Relaxed structures from a DFT study of P substituting for Al at the Σ3 (112)[1-10] symmetric tilt grain boundary in CsCl-type IrAl

They can include metastable forms and reference structures, such as a clean host or a free molecule. Learned potentials proposed many of the starting structures, and made any amorphous part.

A slab (Al79Ir80P), relaxed in r2SCAN with the first 24 atoms held:
160
Lattice="8.4672 5.1851 0 -8.4672 5.1851 0 0 0 36.31" pbc="T T F"
Al -0.002 0.932 17.431
Ir -4.236 3.514 17.407
Ir -0.002 3.514 17.407
Ir 4.231 3.514 17.407
Al -4.236 6.117 17.431
Al -0.002 6.117 17.431
Al 4.231 6.117 17.431
Ir -0.002 8.699 17.407
Ir -2.119 1.817 18.763
Ir 2.114 1.817 18.763
Al -6.353 4.407 18.77
Al -2.119 4.407 18.77
Al 2.114 4.407 18.77
Al 6.348 4.407 18.77
Ir -2.119 7.002 18.763
Ir 2.114 7.002 18.763
Al -0.002 0.924 20.101
Ir -4.236 3.503 20.126
Ir -0.002 3.503 20.126
Ir 4.231 3.503 20.126
Al -4.236 6.109 20.101
Al -0.002 6.109 20.101
Al 4.231 6.109 20.101
Ir -0.002 8.688 20.126
P 4.228 3.029 5.539
Al -6.418 5.926 6.51
Al -2.057 5.926 6.506
Al 2.123 5.973 6.48
Al 6.335 5.973 6.48
Ir -2.118 3.374 6.646
Ir 2.221 3.373 6.587
Ir -2.23 8.555 6.584
Ir 2.111 8.559 6.647
Al 0.014 4.305 7.44
Al -0.024 9.489 7.438
Al -4.237 4.284 7.477
Ir -4.238 6.788 7.626
Ir 0.014 1.682 7.683
Al 4.23 4.37 7.674
Ir -0.023 6.869 7.684
Ir 4.229 6.854 7.688
Al -2.118 2.575 8.921
Al 2.116 2.562 8.903
Al -2.125 7.748 8.902
Al 2.109 7.761 8.921
Ir -6.342 5.169 8.966
Ir -2.135 5.17 8.966
Ir 2.087 5.158 8.951
Ir 6.372 5.158 8.952
Al 0.008 0.879 10.072
Ir 4.229 3.459 10.148
Al -4.238 6.047 10.095
Al -0.017 6.065 10.072
Al 4.23 6.063 10.08
Ir -4.238 3.471 10.156
Ir -0.009 3.478 10.154
Ir 0 8.663 10.154
Al 2.111 4.33 11.347
Al 6.349 4.33 11.347
Ir -2.118 1.732 11.366
Ir 2.115 1.739 11.369
Al -6.354 4.328 11.352
Al -2.121 4.328 11.352
Ir -2.125 6.925 11.368
Ir 2.11 6.916 11.366
Ir -0.003 0.029 12.584
Al -4.237 2.616 12.552
Al -0.004 2.62 12.55
Al 4.23 2.616 12.563
Ir -4.237 5.212 12.591
Ir -0.006 5.215 12.583
Ir 4.23 5.212 12.583
Al -0.003 7.805 12.55
Ir -2.12 3.484 13.798
Ir 2.113 3.486 13.795
Al -6.355 6.074 13.802
Al -2.12 6.075 13.802
Al 2.113 6.076 13.801
Al 6.347 6.076 13.801
Ir -2.12 8.671 13.795
Ir 2.113 8.668 13.796
Ir -0.003 1.769 14.997
Al -4.237 4.361 15.02
Al -0.005 4.362 15.017
Al 4.23 4.362 15.018
Ir -4.237 6.954 15
Ir -0.004 6.954 14.997
Ir 4.231 6.954 14.999
Al -0.003 9.546 15.017
Ir -6.354 5.23 16.247
Ir -2.12 5.231 16.249
Ir 2.114 5.23 16.246
Ir 6.348 5.23 16.247
Al -2.119 2.632 16.272
Al 2.114 2.632 16.271
Al -2.119 7.817 16.271
Al 2.114 7.817 16.271
Al -2.119 2.627 21.266
Al 2.116 2.627 21.27
Ir -6.353 5.228 21.279
Ir -2.12 5.228 21.279
Ir 2.114 5.228 21.276
Ir 6.348 5.228 21.276
Al -2.121 7.812 21.27
Al 2.113 7.812 21.267
Ir -0.002 1.757 22.53
Al 4.23 4.35 22.512
Al -4.237 4.355 22.512
Al -0.001 4.352 22.513
Ir -4.237 6.944 22.543
Ir -0.005 6.941 22.531
Ir 4.23 6.943 22.526
Al -0.006 9.537 22.513
Ir -2.122 3.49 23.718
Ir 2.116 3.487 23.726
Al 2.112 6.071 23.741
Al 6.348 6.071 23.74
Ir -2.125 8.672 23.726
Ir 2.112 8.675 23.718
Al -6.353 6.074 23.751
Al -2.121 6.074 23.751
Ir -0.007 0.006 24.941
Ir -4.238 5.195 24.945
Ir -0.002 5.191 24.941
Ir 4.23 5.198 24.931
Al -4.238 2.607 24.958
Al -0.003 2.602 24.962
Al 4.229 2.617 25.018
Al -0.005 7.787 24.962
Ir -2.126 1.748 26.137
Ir 2.118 6.933 26.136
Ir 2.103 1.741 26.162
Al -6.357 4.329 26.228
Al -2.119 4.329 26.229
Al 2.121 4.329 26.233
Al 6.338 4.329 26.235
Ir -2.112 6.926 26.163
Ir -4.238 3.433 27.331
Ir 0 3.44 27.337
Ir -0.009 8.626 27.337
Al -0.021 0.84 27.395
Ir 4.228 3.463 27.404
Al -4.237 6.031 27.389
Al 0.013 6.026 27.395
Al 4.23 6.002 27.384
Ir -6.362 5.109 28.613
Ir -2.111 5.108 28.614
Ir 2.099 5.169 28.587
Ir 6.362 5.167 28.588
Al -2.083 2.585 28.784
Al 2.187 2.612 28.781
Al -2.196 7.796 28.781
Al 2.074 7.771 28.788
Ir 4.23 6.87 29.616
Ir 0.056 1.688 29.654
Ir -4.239 6.648 29.685
Ir -0.063 6.871 29.654
Al -4.236 4.193 29.807
Al 0.014 4.275 29.796
Al -0.02 9.458 29.795
